Relaxed surfaces of GdNiAs (P-6m2)

Miller indices refer to the conventional cell with roughly a = 4.0 Å, c = 4.0 Å. A slab's termination, or an adsorbate's site, needn't be the most stable one. Unless it was free, the lattice is the bulk crystal's, which may come from another functional.

A (0001) slab (8 As, 8 Gd and 8 Ni atoms, net moment 57.9 μB), relaxed in r2SCAN:
24
Lattice="4.0306 0 0 0 6.9812 0 0 0 31.32" pbc="T T F"
Gd 0 6.89 8.086
As 2.015 1.243 9.592
As 0 4.598 9.702
Ni 2.015 5.844 9.748
Ni 0 2.3 9.784
Gd 0 0.009 11.697
Gd 2.015 3.506 11.658
As 2.015 1.175 13.658
Ni 0 2.334 13.688
As 0 4.658 13.687
Ni 2.015 5.828 13.666
Gd 0 0.01 15.658
Gd 2.015 3.5 15.662
As 2.015 1.168 17.633
Ni 2.015 5.825 17.632
Ni 0 2.337 17.654
As 0 4.666 17.662
Gd 2.015 3.5 19.623
Gd 0 0.016 19.662
Ni 2.015 5.791 21.536
As 2.015 1.108 21.618
Ni 0 2.353 21.572
As 0 4.733 21.728
Gd 2.015 3.4 23.234

A (10-11) slab (4 As, 4 Gd and 4 Ni atoms, net moment 29 μB), relaxed in r2SCAN with the first 6 atoms held:
12
Lattice="4.0306 0 0 2.0153 5.2901 0 0 0 24.1629" pbc="T T F"
Ni 2.015 3.713 10.333
Gd 2.015 0.684 10.77
As 4.031 2.945 11.207
Ni 4.031 1.409 12.956
Gd 2.015 3.67 13.393
As 2.015 0.641 13.83
Ni 2.015 0.794 8.121
Gd 4.031 2.902 8.289
As 2.015 5.116 8.366
Ni 4.031 4.405 15.612
Gd 4.031 1.4 15.938
As 2.015 3.614 16.385

A (11-22) slab (8 As, 8 Gd and 8 Ni atoms, net moment 57.3 μB), relaxed in r2SCAN:
24
Lattice="5.661 0 0 0 6.9812 0 0 0 25.3257" pbc="T T F"
As 2.978 5.784 7.63
Gd 0.055 6.9 7.899
Ni 2.839 1.03 8.086
As 1.307 2.448 9.021
Ni 1.415 4.755 9.058
Gd 4.151 3.512 9.154
Ni 5.627 1.188 10.472
Gd 2.789 0.008 10.552
As 5.636 5.818 10.592
As 4.178 2.31 11.947
Gd 1.35 3.498 11.949
Ni 4.178 4.639 11.937
Gd 5.589 0.008 13.377
Ni 2.761 1.148 13.389
As 2.76 5.801 13.379
As 1.303 2.327 14.734
Gd 4.15 3.499 14.774
Ni 1.312 4.679 14.854
Gd 2.788 0.021 16.171
Ni 5.524 1.264 16.268
As 5.631 5.939 16.304
Ni 4.1 4.52 17.239
Gd 1.223 3.409 17.427
As 3.96 2.293 17.695

A (10-12) slab (7 As, 7 Gd and 7 Ni atoms, net moment 51.1 μB), relaxed in r2SCAN with the first 7 atoms held:
21
Lattice="4.0306 0 0 0 8.0336 0 0 0 26.9344" pbc="T T F"
As 0 0.928 11.74
Gd 0 3.934 12.316
Ni 0 6.939 12.891
As 2.015 5.928 13.467
Gd 2.015 0.9 14.043
Ni 2.015 3.906 14.619
As 0 2.895 15.194
Ni 2.015 7.944 8.007
As 0 7.039 8.25
Gd 0 1.908 9.001
Ni 0 5.041 9.413
As 2.015 3.95 9.904
Gd 2.015 6.944 10.57
Ni 2.015 1.983 11.167
Gd 0 5.889 15.751
Ni 0 0.905 16.446
As 2.015 7.98 16.975
Gd 2.015 2.984 17.432
Ni 2.015 5.902 18.111
As 0 4.761 18.596
Gd 0 7.583 19.014

A (11-20) slab (6 As, 6 Gd and 6 Ni atoms, net moment 42.9 μB), relaxed in r2SCAN:
18
Lattice="3.975 0 0 0 6.9812 0 0 0 25.4966" pbc="T T F"
As 1.988 2.231 7.618
Gd 0 0.074 7.849
Ni 1.988 4.532 7.888
Gd 0 3.463 9.647
Ni 1.988 1.196 9.739
As 1.988 5.857 9.739
Gd 0 0.045 11.749
Ni 1.988 4.684 11.728
As 1.988 2.352 11.751
Gd 0 3.536 13.747
As 1.988 5.843 13.745
Ni 1.988 1.193 13.768
As 1.988 2.366 15.758
Ni 1.988 4.687 15.758
Gd 0 6.954 15.849
Ni 1.988 1.042 17.608
Gd 0 3.565 17.647
As 1.988 5.722 17.879
